Relaxed structures from a DFT study of Ag on Mo's site at the ⟨100⟩ edge dislocation in Mo (Im-3m)

They can include metastable forms and reference structures, such as a clean host or a free molecule. Learned potentials proposed many of the starting structures, and made any amorphous part.

The defect in the dipole's cell (AgMo587), relaxed in PBEsol with the first 380 atoms held:
588
Lattice="33.1361 0 0 0.0801 30.9729 2.2131 0 0 8.8525" pbc="T T T"
Mo 2.434 0.115 2.214
Mo 15.677 0.063 2.215
Mo 5.752 0.269 2.214
Mo 12.323 0.321 2.215
Mo 9.05 0.395 2.215
Mo 17.471 2.063 2.214
Mo 3.99 2.324 2.214
Mo 14.122 2.3 2.215
Mo 7.349 2.524 2.214
Mo 10.694 2.629 2.215
Mo 15.973 4.303 2.215
Mo 5.458 4.538 2.214
Mo 12.685 4.525 2.216
Mo 8.857 4.796 2.215
Mo 11.289 6.626 2.218
Mo 14.548 6.554 2.215
Mo 6.757 6.777 2.215
Mo 13.34 8.846 2.216
Mo 7.712 9.121 2.216
Mo 10.466 9.086 2.216
Mo 14.979 11.032 2.215
Mo 12.019 11.245 2.215
Mo 6.087 11.284 2.215
Mo 9.059 11.44 2.216
Mo 16.539 13.212 2.215
Mo 13.554 13.409 2.215
Mo 4.524 13.46 2.214
Mo 7.526 13.598 2.215
Mo 10.556 13.59 2.215
Mo 18.055 15.391 2.215
Mo 2.993 15.645 2.214
Mo 15.066 15.583 2.214
Mo 6.005 15.781 2.215
Mo 9.036 15.83 2.215
Mo 12.066 15.757 2.214
Mo 19.566 17.566 2.213
Mo 1.456 17.835 2.215
Mo 16.581 17.763 2.214
Mo 13.58 17.935 2.214
Mo 4.477 17.969 2.215
Mo 10.555 18.044 2.214
Mo 7.514 18.054 2.215
Mo 24.062 19.534 2.213
Mo 21.101 19.73 2.213
Mo 27.034 19.691 2.214
Mo 18.141 19.942 2.214
Mo 30.007 19.87 2.215
Mo 33.016 20.023 2.215
Mo 15.141 20.119 2.214
Mo 2.918 20.157 2.215
Mo 12.102 20.246 2.214
Mo 5.977 20.26 2.215
Mo 9.043 20.297 2.214
Mo 22.655 21.888 2.212
Mo 25.409 21.853 2.213
Mo 28.334 22.049 2.214
Mo 19.781 22.128 2.212
Mo 31.36 22.201 2.214
Mo 1.3 22.333 2.214
Mo 16.776 22.287 2.213
Mo 4.4 22.446 2.214
Mo 13.705 22.431 2.213
Mo 7.506 22.517 2.214
Mo 10.61 22.515 2.213
Mo 26.363 24.197 2.214
Mo 21.832 24.349 2.211
Mo 18.573 24.421 2.213
Mo 29.548 24.352 2.214
Mo 32.73 24.48 2.214
Mo 2.761 24.602 2.214
Mo 15.397 24.58 2.213
Mo 5.925 24.702 2.214
Mo 9.081 24.747 2.214
Mo 12.236 24.702 2.214
Mo 24.264 26.178 2.214
Mo 20.435 26.449 2.213
Mo 27.663 26.436 2.214
Mo 30.955 26.588 2.214
Mo 1.064 26.721 2.214
Mo 17.148 26.671 2.214
Mo 4.29 26.847 2.214
Mo 13.915 26.841 2.214
Mo 7.504 26.938 2.214
Mo 10.705 26.945 2.214
Mo 22.427 28.345 2.214
Mo 25.771 28.451 2.214
Mo 29.13 28.65 2.214
Mo 18.998 28.674 2.214
Mo 32.45 28.802 2.214
Mo 2.599 28.945 2.214
Mo 15.65 28.911 2.214
Mo 5.874 29.08 2.214
Mo 12.366 29.101 2.214
Mo 9.124 29.161 2.214
Mo 20.797 30.653 2.214
Mo 17.444 30.911 2.214
Mo 4.091 0.192 4.427
Mo 13.983 0.196 4.428
Mo 7.407 0.346 4.428
Mo 10.68 0.395 4.428
Mo 15.801 2.174 4.428
Mo 5.661 2.414 4.427
Mo 12.339 2.514 4.428
Mo 9 2.595 4.428
Mo 14.342 4.405 4.428
Mo 7.144 4.661 4.428
Mo 10.455 4.899 4.429
Mo 16.128 6.475 4.428
Mo 12.932 6.615 4.43
Mo 5.148 6.69 4.428
Mo 8.415 6.878 4.427
Mo 14.824 8.769 4.429
Mo 11.86 8.926 4.429
Mo 6.259 9.002 4.428
Mo 9.098 9.301 4.43
Mo 16.474 10.94 4.428
Mo 13.495 11.123 4.428
Mo 4.602 11.191 4.428
Mo 7.555 11.398 4.428
Mo 10.557 11.389 4.429
Mo 15.046 13.31 4.428
Mo 6.022 13.54 4.428
Mo 12.062 13.508 4.428
Mo 9.043 13.622 4.428
Mo 16.56 15.487 4.427
Mo 4.498 15.715 4.428
Mo 13.567 15.676 4.427
Mo 7.518 15.821 4.428
Mo 10.553 15.811 4.428
Mo 21.059 17.467 4.427
Mo 18.075 17.664 4.427
Mo 33.089 17.759 4.428
Mo 2.965 17.906 4.428
Mo 15.084 17.856 4.427
Mo 5.994 18.022 4.428
Mo 12.071 18.002 4.427
Mo 9.035 18.062 4.428
Mo 22.563 19.585 4.426
Mo 25.565 19.577 4.427
Mo 28.519 19.783 4.427
Mo 19.626 19.851 4.427
Mo 31.508 19.949 4.428
Mo 16.647 20.034 4.427
Mo 1.396 20.094 4.428
Mo 4.446 20.214 4.428
Mo 13.624 20.189 4.427
Mo 7.51 20.289 4.427
Mo 10.575 20.283 4.427
Mo 24.022 21.673 4.425
Mo 21.261 22.048 4.425
Mo 26.861 21.973 4.427
Mo 29.839 22.131 4.427
Mo 18.297 22.206 4.426
Mo 32.895 22.269 4.428
Mo 2.85 22.392 4.428
Mo 15.249 22.365 4.427
Mo 5.954 22.488 4.427
Mo 9.06 22.527 4.427
Mo 12.161 22.481 4.427
Mo 24.705 24.096 4.428
Mo 27.972 24.284 4.427
Mo 20.189 24.36 4.425
Mo 31.15 24.417 4.427
Mo 1.182 24.542 4.427
Mo 16.993 24.499 4.427
Mo 13.82 24.648 4.426
Mo 4.346 24.657 4.427
Mo 7.506 24.734 4.427
Mo 10.661 24.736 4.427
Mo 22.665 26.076 4.426
Mo 25.977 26.314 4.427
Mo 29.329 26.518 4.427
Mo 18.779 26.569 4.427
Mo 32.583 26.655 4.427
Mo 2.68 26.786 4.427
Mo 15.537 26.76 4.427
Mo 5.898 26.898 4.427
Mo 12.31 26.905 4.427
Mo 9.107 26.956 4.427
Mo 24.12 28.38 4.427
Mo 20.781 28.46 4.426
Mo 27.459 28.56 4.428
Mo 30.798 28.727 4.428
Mo 17.319 28.801 4.427
Mo 0.96 28.874 4.427
Mo 4.24 29.016 4.427
Mo 14.005 29.014 4.428
Mo 7.503 29.132 4.427
Mo 10.745 29.151 4.428
Mo 19.138 30.778 4.427
Mo 2.434 0.115 6.641
Mo 15.677 0.063 6.641
Mo 5.753 0.269 6.64
Mo 12.323 0.321 6.641
Mo 9.05 0.395 6.641
Mo 17.471 2.063 6.641
Mo 3.99 2.324 6.64
Mo 14.122 2.3 6.641
Mo 7.349 2.524 6.641
Mo 10.694 2.629 6.641
Mo 15.973 4.303 6.641
Mo 5.458 4.538 6.64
Mo 12.685 4.525 6.642
Mo 8.857 4.797 6.641
Mo 11.289 6.626 6.643
Mo 14.548 6.554 6.642
Mo 6.757 6.777 6.641
Mo 13.34 8.846 6.643
Mo 7.712 9.121 6.642
Mo 10.466 9.086 6.643
Mo 14.979 11.032 6.641
Mo 12.019 11.245 6.641
Mo 6.087 11.284 6.641
Mo 9.059 11.44 6.642
Mo 16.539 13.212 6.641
Mo 13.554 13.409 6.641
Mo 4.524 13.46 6.64
Mo 7.526 13.598 6.641
Mo 10.556 13.59 6.641
Mo 18.055 15.391 6.641
Mo 2.993 15.645 6.641
Mo 15.066 15.583 6.64
Mo 6.005 15.781 6.641
Mo 9.036 15.83 6.641
Mo 12.066 15.757 6.641
Mo 19.566 17.566 6.64
Mo 1.456 17.835 6.641
Mo 16.581 17.763 6.64
Mo 13.58 17.935 6.64
Mo 4.477 17.969 6.641
Mo 10.555 18.044 6.64
Mo 7.514 18.054 6.641
Mo 24.062 19.534 6.639
Mo 21.101 19.73 6.64
Mo 27.034 19.691 6.64
Mo 18.141 19.942 6.64
Mo 30.007 19.87 6.641
Mo 33.016 20.023 6.641
Mo 15.141 20.119 6.64
Mo 2.918 20.157 6.641
Mo 12.102 20.246 6.64
Mo 5.977 20.26 6.641
Mo 9.043 20.297 6.64
Mo 22.655 21.888 6.638
Mo 25.409 21.853 6.639
Mo 28.334 22.049 6.641
Mo 19.781 22.128 6.638
Mo 31.36 22.201 6.641
Mo 1.3 22.333 6.641
Mo 16.776 22.287 6.639
Mo 4.4 22.446 6.641
Mo 13.705 22.431 6.64
Mo 7.506 22.517 6.64
Mo 10.61 22.515 6.64
Mo 26.363 24.197 6.64
Mo 21.832 24.348 6.638
Mo 18.573 24.421 6.639
Mo 29.548 24.352 6.64
Mo 32.73 24.48 6.64
Mo 2.761 24.602 6.641
Mo 15.397 24.58 6.64
Mo 5.925 24.702 6.64
Mo 9.081 24.747 6.64
Mo 12.236 24.702 6.64
Mo 24.264 26.178 6.64
Mo 20.435 26.449 6.639
Mo 27.662 26.436 6.641
Mo 30.955 26.588 6.64
Mo 1.064 26.721 6.64
Mo 17.148 26.671 6.64
Mo 4.29 26.847 6.64
Mo 13.915 26.841 6.64
Mo 7.504 26.938 6.64
Mo 10.705 26.945 6.64
Mo 22.427 28.345 6.64
Mo 25.771 28.451 6.64
Mo 29.13 28.65 6.641
Mo 18.998 28.674 6.64
Mo 32.45 28.802 6.641
Mo 2.599 28.945 6.64
Mo 15.65 28.911 6.64
Mo 5.874 29.08 6.64
Mo 12.366 29.101 6.641
Mo 9.124 29.161 6.64
Mo 20.797 30.653 6.64
Mo 17.444 30.911 6.64
Mo 4.091 0.192 8.854
Mo 13.983 0.196 8.854
Mo 7.407 0.346 8.854
Mo 10.68 0.395 8.855
Mo 15.801 2.174 8.855
Mo 5.661 2.414 8.854
Mo 12.339 2.514 8.855
Mo 9 2.595 8.855
Mo 14.341 4.405 8.855
Mo 7.144 4.661 8.855
Mo 10.456 4.897 8.856
Mo 16.128 6.475 8.855
Mo 12.932 6.615 8.857
Mo 5.148 6.69 8.855
Mo 8.415 6.878 8.854
Mo 14.824 8.769 8.856
Mo 11.86 8.926 8.856
Mo 6.259 9.002 8.855
Mo 9.098 9.301 8.856
Mo 16.474 10.94 8.855
Mo 13.495 11.123 8.855
Mo 4.602 11.192 8.854
Mo 7.555 11.398 8.854
Mo 10.557 11.389 8.855
Mo 15.046 13.31 8.855
Mo 6.022 13.54 8.855
Mo 12.062 13.508 8.855
Mo 9.043 13.622 8.855
Mo 16.56 15.487 8.854
Mo 4.498 15.715 8.855
Mo 13.567 15.676 8.854
Mo 7.518 15.821 8.855
Mo 10.553 15.811 8.854
Mo 21.059 17.467 8.853
Mo 18.075 17.664 8.854
Mo 33.089 17.759 8.855
Mo 2.965 17.906 8.854
Mo 15.084 17.856 8.854
Mo 5.994 18.022 8.855
Mo 12.071 18.002 8.854
Mo 9.035 18.062 8.854
Mo 22.563 19.585 8.853
Mo 25.565 19.577 8.854
Mo 28.519 19.783 8.854
Mo 19.626 19.851 8.853
Mo 31.508 19.949 8.854
Mo 16.647 20.034 8.854
Mo 1.396 20.094 8.855
Mo 4.446 20.214 8.854
Mo 13.624 20.189 8.854
Mo 7.51 20.289 8.854
Mo 10.575 20.283 8.854
Mo 24.022 21.673 8.852
Mo 21.261 22.048 8.852
Mo 26.862 21.973 8.853
Mo 29.839 22.131 8.854
Mo 18.297 22.206 8.853
Mo 32.895 22.269 8.854
Mo 2.85 22.392 8.854
Mo 15.249 22.365 8.853
Mo 5.954 22.488 8.854
Mo 9.06 22.527 8.854
Mo 12.161 22.481 8.854
Mo 24.705 24.096 8.854
Mo 27.972 24.284 8.854
Mo 20.189 24.36 8.852
Mo 31.15 24.417 8.854
Mo 1.182 24.542 8.854
Mo 16.992 24.499 8.854
Mo 13.82 24.648 8.853
Mo 4.346 24.657 8.854
Mo 7.506 24.734 8.854
Mo 10.661 24.736 8.853
Mo 22.666 26.076 8.853
Mo 25.977 26.314 8.854
Mo 29.329 26.518 8.854
Mo 18.779 26.569 8.853
Mo 32.583 26.655 8.854
Mo 2.68 26.786 8.854
Mo 15.537 26.76 8.854
Mo 5.898 26.898 8.854
Mo 12.31 26.905 8.854
Mo 9.107 26.956 8.854
Mo 24.121 28.38 8.854
Mo 20.781 28.46 8.853
Mo 27.459 28.56 8.855
Mo 30.798 28.727 8.854
Mo 17.319 28.801 8.854
Mo 0.96 28.874 8.854
Mo 4.24 29.016 8.854
Mo 14.005 29.014 8.854
Mo 7.503 29.132 8.854
Mo 10.745 29.151 8.854
Mo 19.138 30.778 8.854
Mo 23.996 1.814 2.215
Mo 20.753 1.872 2.214
Mo 27.246 1.895 2.212
Mo 30.523 2.028 2.215
Mo 0.672 2.171 2.214
Mo 22.416 4.03 2.215
Mo 25.617 4.03 2.21
Mo 19.206 4.133 2.216
Mo 28.83 4.122 2.21
Mo 32.056 4.253 2.214
Mo 2.166 4.386 2.214
Mo 24.034 6.224 2.213
Mo 20.883 6.273 2.217
Mo 27.197 6.296 2.243
Mo 17.724 6.395 2.215
Mo 30.365 6.37 2.211
Mo 0.392 6.494 2.217
Mo 3.573 6.622 2.214
Mo 19.413 8.543 2.216
Mo 22.506 8.46 2.223
Mo 25.584 8.459 2.159
Mo 28.752 8.529 2.161
Mo 31.826 8.643 2.221
Mo 16.343 8.687 2.216
Mo 1.763 8.773 2.215
Mo 4.788 8.926 2.215
Mo 21.018 10.728 2.218
Mo 24.076 10.682 2.211
Mo 27.143 10.696 2.236
Mo 30.205 10.822 2.211
Mo 17.98 10.856 2.214
Mo 0.105 10.951 2.217
Mo 3.114 11.105 2.213
Mo 22.567 12.93 2.215
Mo 25.609 12.927 2.211
Mo 19.54 13.04 2.215
Mo 28.643 13.012 2.211
Mo 31.664 13.139 2.214
Mo 1.532 13.296 2.214
Mo 24.083 15.145 2.216
Mo 21.054 15.219 2.214
Mo 27.115 15.195 2.212
Mo 30.128 15.33 2.216
Mo 33.129 15.488 2.214
Mo 22.564 17.386 2.213
Mo 25.594 17.377 2.214
Mo 28.597 17.516 2.216
Mo 31.589 17.681 2.214
Mo 24.072 30.581 2.214
Mo 27.368 30.704 2.215
Mo 30.686 30.859 2.214
Mo 0.777 0.038 4.427
Mo 22.372 1.82 4.428
Mo 25.618 1.843 4.428
Mo 19.112 1.96 4.427
Mo 28.88 1.959 4.428
Mo 32.166 2.096 4.428
Mo 2.325 2.246 4.427
Mo 24.007 4.009 4.428
Mo 20.813 4.067 4.428
Mo 27.222 4.068 4.428
Mo 17.584 4.215 4.428
Mo 30.449 4.178 4.428
Mo 0.536 4.317 4.428
Mo 3.79 4.457 4.427
Mo 22.455 6.238 4.429
Mo 25.579 6.188 4.428
Mo 19.3 6.327 4.429
Mo 28.82 6.262 4.428
Mo 31.944 6.432 4.428
Mo 1.971 6.558 4.427
Mo 20.977 8.494 4.429
Mo 24.107 8.452 4.429
Ag 27.168 8.47 4.428
Mo 17.877 8.609 4.429
Mo 30.226 8.584 4.428
Mo 0.209 8.706 4.428
Mo 3.276 8.845 4.428
Mo 22.544 10.694 4.428
Mo 25.585 10.739 4.428
Mo 19.496 10.785 4.428
Mo 28.696 10.81 4.428
Mo 31.727 10.884 4.428
Mo 1.614 11.024 4.427
Mo 24.08 12.923 4.427
Mo 21.05 12.973 4.428
Mo 27.127 12.966 4.428
Mo 18.037 13.117 4.428
Mo 30.161 13.079 4.428
Mo 0.032 13.216 4.427
Mo 3.027 13.377 4.427
Mo 22.565 15.169 4.427
Mo 25.603 15.154 4.427
Mo 19.551 15.299 4.428
Mo 28.622 15.26 4.427
Mo 31.63 15.411 4.428
Mo 1.494 15.568 4.427
Mo 24.077 17.354 4.427
Mo 27.098 17.435 4.427
Mo 30.093 17.597 4.428
Mo 22.44 30.577 4.427
Mo 25.713 30.627 4.428
Mo 29.029 30.781 4.428
Mo 32.344 30.934 4.426
Mo 23.996 1.814 6.64
Mo 20.753 1.872 6.641
Mo 27.247 1.895 6.644
Mo 30.522 2.028 6.64
Mo 0.672 2.171 6.641
Mo 22.416 4.03 6.642
Mo 25.617 4.03 6.646
Mo 19.206 4.133 6.641
Mo 28.829 4.122 6.646
Mo 32.056 4.254 6.641
Mo 2.166 4.386 6.64
Mo 24.034 6.224 6.645
Mo 20.883 6.273 6.639
Mo 27.197 6.296 6.614
Mo 17.724 6.395 6.642
Mo 30.365 6.37 6.644
Mo 0.392 6.494 6.639
Mo 3.573 6.622 6.641
Mo 19.413 8.543 6.641
Mo 22.505 8.46 6.636
Mo 31.826 8.642 6.634
Mo 16.343 8.687 6.641
Mo 1.763 8.773 6.64
Mo 4.788 8.926 6.64
Mo 21.017 10.728 6.639
Mo 24.075 10.681 6.645
Mo 27.144 10.696 6.62
Mo 30.204 10.822 6.645
Mo 17.98 10.855 6.642
Mo 0.105 10.951 6.638
Mo 3.113 11.104 6.641
Mo 22.567 12.93 6.641
Mo 25.608 12.927 6.644
Mo 19.54 13.04 6.641
Mo 28.642 13.012 6.644
Mo 31.664 13.139 6.641
Mo 1.531 13.296 6.64
Mo 24.083 15.145 6.639
Mo 21.054 15.219 6.641
Mo 27.115 15.196 6.642
Mo 30.128 15.33 6.639
Mo 33.129 15.488 6.641
Mo 22.564 17.386 6.641
Mo 25.594 17.377 6.64
Mo 28.596 17.516 6.641
Mo 31.589 17.681 6.642
Mo 24.07 30.578 6.641
Mo 27.368 30.705 6.641
Mo 30.688 30.856 6.641
Mo 25.584 8.459 6.697
Mo 28.752 8.529 6.697
Mo 0.778 0.037 8.854
Mo 22.374 1.823 8.854
Mo 25.617 1.839 8.854
Mo 19.115 1.961 8.854
Mo 28.881 1.956 8.854
Mo 32.163 2.099 8.854
Mo 2.323 2.247 8.853
Mo 24.015 4.016 8.855
Mo 20.81 4.069 8.854
Mo 27.222 4.093 8.854
Mo 17.583 4.215 8.854
Mo 30.439 4.186 8.854
Mo 0.538 4.319 8.854
Mo 3.792 4.457 8.854
Mo 22.462 6.24 8.855
Mo 25.618 6.231 8.855
Mo 19.301 6.325 8.855
Mo 28.772 6.307 8.855
Mo 31.935 6.434 8.855
Mo 1.971 6.557 8.853
Mo 24.048 8.447 8.855
Mo 20.961 8.493 8.855
Mo 27.167 8.488 8.855
Mo 17.873 8.609 8.855
Mo 30.284 8.583 8.854
Mo 0.225 8.706 8.854
Mo 3.28 8.844 8.854
Mo 22.549 10.69 8.855
Mo 25.614 10.697 8.854
Mo 19.497 10.786 8.855
Mo 28.673 10.771 8.854
Mo 31.723 10.879 8.854
Mo 1.613 11.026 8.854
Mo 24.086 12.915 8.854
Mo 27.127 12.94 8.854
Mo 21.05 12.973 8.854
Mo 18.036 13.118 8.855
Mo 30.156 13.071 8.854
Mo 0.031 13.216 8.854
Mo 3.028 13.378 8.853
Mo 22.567 15.165 8.854
Mo 25.603 15.156 8.853
Mo 19.553 15.299 8.854
Mo 28.622 15.263 8.854
Mo 31.629 15.409 8.854
Mo 1.493 15.567 8.854
Mo 24.078 17.351 8.853
Mo 27.098 17.436 8.853
Mo 30.093 17.596 8.855
Mo 22.44 30.577 8.854
Mo 25.713 30.627 8.853
Mo 29.029 30.781 8.854
Mo 32.344 30.934 8.856

The host alone in the perfect supercell (Mo252), relaxed in PBEsol:
252
Lattice="21.9088 0 0 10.9544 19.9182 0 0 0 8.8525" pbc="T T T"
Mo 0 0 0
Mo 3.13 0 0
Mo 6.26 0 0
Mo 9.389 0 0
Mo 12.519 0 0
Mo 15.649 0 0
Mo 18.779 0 0
Mo 1.565 2.213 0
Mo 4.695 2.213 0
Mo 7.825 2.213 0
Mo 10.954 2.213 0
Mo 14.084 2.213 0
Mo 17.214 2.213 0
Mo 20.344 2.213 0
Mo 3.13 4.426 0
Mo 6.26 4.426 0
Mo 9.389 4.426 0
Mo 12.519 4.426 0
Mo 15.649 4.426 0
Mo 18.779 4.426 0
Mo 21.909 4.426 0
Mo 4.695 6.639 0
Mo 7.825 6.639 0
Mo 10.954 6.639 0
Mo 14.084 6.639 0
Mo 17.214 6.639 0
Mo 20.344 6.639 0
Mo 23.474 6.639 0
Mo 6.26 8.852 0
Mo 9.389 8.852 0
Mo 12.519 8.852 0
Mo 15.649 8.852 0
Mo 18.779 8.852 0
Mo 21.909 8.852 0
Mo 25.039 8.852 0
Mo 7.825 11.066 0
Mo 10.954 11.066 0
Mo 14.084 11.066 0
Mo 17.214 11.066 0
Mo 20.344 11.066 0
Mo 23.474 11.066 0
Mo 26.604 11.066 0
Mo 9.389 13.279 0
Mo 12.519 13.279 0
Mo 15.649 13.279 0
Mo 18.779 13.279 0
Mo 21.909 13.279 0
Mo 25.039 13.279 0
Mo 28.169 13.279 0
Mo 10.954 15.492 0
Mo 14.084 15.492 0
Mo 17.214 15.492 0
Mo 20.344 15.492 0
Mo 23.474 15.492 0
Mo 26.604 15.492 0
Mo 29.733 15.492 0
Mo 12.519 17.705 0
Mo 15.649 17.705 0
Mo 18.779 17.705 0
Mo 21.909 17.705 0
Mo 25.039 17.705 0
Mo 28.169 17.705 0
Mo 31.298 17.705 0
Mo 1.565 0 2.213
Mo 4.695 0 2.213
Mo 7.825 0 2.213
Mo 10.954 0 2.213
Mo 14.084 0 2.213
Mo 17.214 0 2.213
Mo 20.344 0 2.213
Mo 3.13 2.213 2.213
Mo 6.26 2.213 2.213
Mo 9.389 2.213 2.213
Mo 12.519 2.213 2.213
Mo 15.649 2.213 2.213
Mo 18.779 2.213 2.213
Mo 21.909 2.213 2.213
Mo 4.695 4.426 2.213
Mo 7.825 4.426 2.213
Mo 10.954 4.426 2.213
Mo 14.084 4.426 2.213
Mo 17.214 4.426 2.213
Mo 20.344 4.426 2.213
Mo 23.474 4.426 2.213
Mo 6.26 6.639 2.213
Mo 9.389 6.639 2.213
Mo 12.519 6.639 2.213
Mo 15.649 6.639 2.213
Mo 18.779 6.639 2.213
Mo 21.909 6.639 2.213
Mo 25.039 6.639 2.213
Mo 7.825 8.852 2.213
Mo 10.954 8.852 2.213
Mo 14.084 8.852 2.213
Mo 17.214 8.852 2.213
Mo 20.344 8.852 2.213
Mo 23.474 8.852 2.213
Mo 26.604 8.852 2.213
Mo 6.26 11.066 2.213
Mo 9.389 11.066 2.213
Mo 12.519 11.066 2.213
Mo 15.649 11.066 2.213
Mo 18.779 11.066 2.213
Mo 21.909 11.066 2.213
Mo 25.039 11.066 2.213
Mo 7.825 13.279 2.213
Mo 10.954 13.279 2.213
Mo 14.084 13.279 2.213
Mo 17.214 13.279 2.213
Mo 20.344 13.279 2.213
Mo 23.474 13.279 2.213
Mo 26.604 13.279 2.213
Mo 9.389 15.492 2.213
Mo 12.519 15.492 2.213
Mo 15.649 15.492 2.213
Mo 18.779 15.492 2.213
Mo 21.909 15.492 2.213
Mo 25.039 15.492 2.213
Mo 28.169 15.492 2.213
Mo 10.954 17.705 2.213
Mo 14.084 17.705 2.213
Mo 17.214 17.705 2.213
Mo 20.344 17.705 2.213
Mo 23.474 17.705 2.213
Mo 26.604 17.705 2.213
Mo 29.733 17.705 2.213
Mo 0 0 4.426
Mo 3.13 0 4.426
Mo 6.26 0 4.426
Mo 9.389 0 4.426
Mo 12.519 0 4.426
Mo 15.649 0 4.426
Mo 18.779 0 4.426
Mo 1.565 2.213 4.426
Mo 4.695 2.213 4.426
Mo 7.825 2.213 4.426
Mo 10.954 2.213 4.426
Mo 14.084 2.213 4.426
Mo 17.214 2.213 4.426
Mo 20.344 2.213 4.426
Mo 3.13 4.426 4.426
Mo 6.26 4.426 4.426
Mo 9.389 4.426 4.426
Mo 12.519 4.426 4.426
Mo 15.649 4.426 4.426
Mo 18.779 4.426 4.426
Mo 21.909 4.426 4.426
Mo 4.695 6.639 4.426
Mo 7.825 6.639 4.426
Mo 10.954 6.639 4.426
Mo 14.084 6.639 4.426
Mo 17.214 6.639 4.426
Mo 20.344 6.639 4.426
Mo 23.474 6.639 4.426
Mo 6.26 8.852 4.426
Mo 9.389 8.852 4.426
Mo 12.519 8.852 4.426
Mo 15.649 8.852 4.426
Mo 18.779 8.852 4.426
Mo 21.909 8.852 4.426
Mo 25.039 8.852 4.426
Mo 7.825 11.066 4.426
Mo 10.954 11.066 4.426
Mo 14.084 11.066 4.426
Mo 17.214 11.066 4.426
Mo 20.344 11.066 4.426
Mo 23.474 11.066 4.426
Mo 26.604 11.066 4.426
Mo 9.389 13.279 4.426
Mo 12.519 13.279 4.426
Mo 15.649 13.279 4.426
Mo 18.779 13.279 4.426
Mo 21.909 13.279 4.426
Mo 25.039 13.279 4.426
Mo 28.169 13.279 4.426
Mo 10.954 15.492 4.426
Mo 14.084 15.492 4.426
Mo 17.214 15.492 4.426
Mo 20.344 15.492 4.426
Mo 23.474 15.492 4.426
Mo 26.604 15.492 4.426
Mo 29.733 15.492 4.426
Mo 12.519 17.705 4.426
Mo 15.649 17.705 4.426
Mo 18.779 17.705 4.426
Mo 21.909 17.705 4.426
Mo 25.039 17.705 4.426
Mo 28.169 17.705 4.426
Mo 31.298 17.705 4.426
Mo 1.565 0 6.639
Mo 4.695 0 6.639
Mo 7.825 0 6.639
Mo 10.954 0 6.639
Mo 14.084 0 6.639
Mo 17.214 0 6.639
Mo 20.344 0 6.639
Mo 3.13 2.213 6.639
Mo 6.26 2.213 6.639
Mo 9.389 2.213 6.639
Mo 12.519 2.213 6.639
Mo 15.649 2.213 6.639
Mo 18.779 2.213 6.639
Mo 21.909 2.213 6.639
Mo 4.695 4.426 6.639
Mo 7.825 4.426 6.639
Mo 10.954 4.426 6.639
Mo 14.084 4.426 6.639
Mo 17.214 4.426 6.639
Mo 20.344 4.426 6.639
Mo 23.474 4.426 6.639
Mo 6.26 6.639 6.639
Mo 9.389 6.639 6.639
Mo 12.519 6.639 6.639
Mo 15.649 6.639 6.639
Mo 18.779 6.639 6.639
Mo 21.909 6.639 6.639
Mo 25.039 6.639 6.639
Mo 7.825 8.852 6.639
Mo 10.954 8.852 6.639
Mo 14.084 8.852 6.639
Mo 17.214 8.852 6.639
Mo 20.344 8.852 6.639
Mo 23.474 8.852 6.639
Mo 26.604 8.852 6.639
Mo 6.26 11.066 6.639
Mo 9.389 11.066 6.639
Mo 12.519 11.066 6.639
Mo 15.649 11.066 6.639
Mo 18.779 11.066 6.639
Mo 21.909 11.066 6.639
Mo 25.039 11.066 6.639
Mo 7.825 13.279 6.639
Mo 10.954 13.279 6.639
Mo 14.084 13.279 6.639
Mo 17.214 13.279 6.639
Mo 20.344 13.279 6.639
Mo 23.474 13.279 6.639
Mo 26.604 13.279 6.639
Mo 9.389 15.492 6.639
Mo 12.519 15.492 6.639
Mo 15.649 15.492 6.639
Mo 18.779 15.492 6.639
Mo 21.909 15.492 6.639
Mo 25.039 15.492 6.639
Mo 28.169 15.492 6.639
Mo 10.954 17.705 6.639
Mo 14.084 17.705 6.639
Mo 17.214 17.705 6.639
Mo 20.344 17.705 6.639
Mo 23.474 17.705 6.639
Mo 26.604 17.705 6.639
Mo 29.733 17.705 6.639
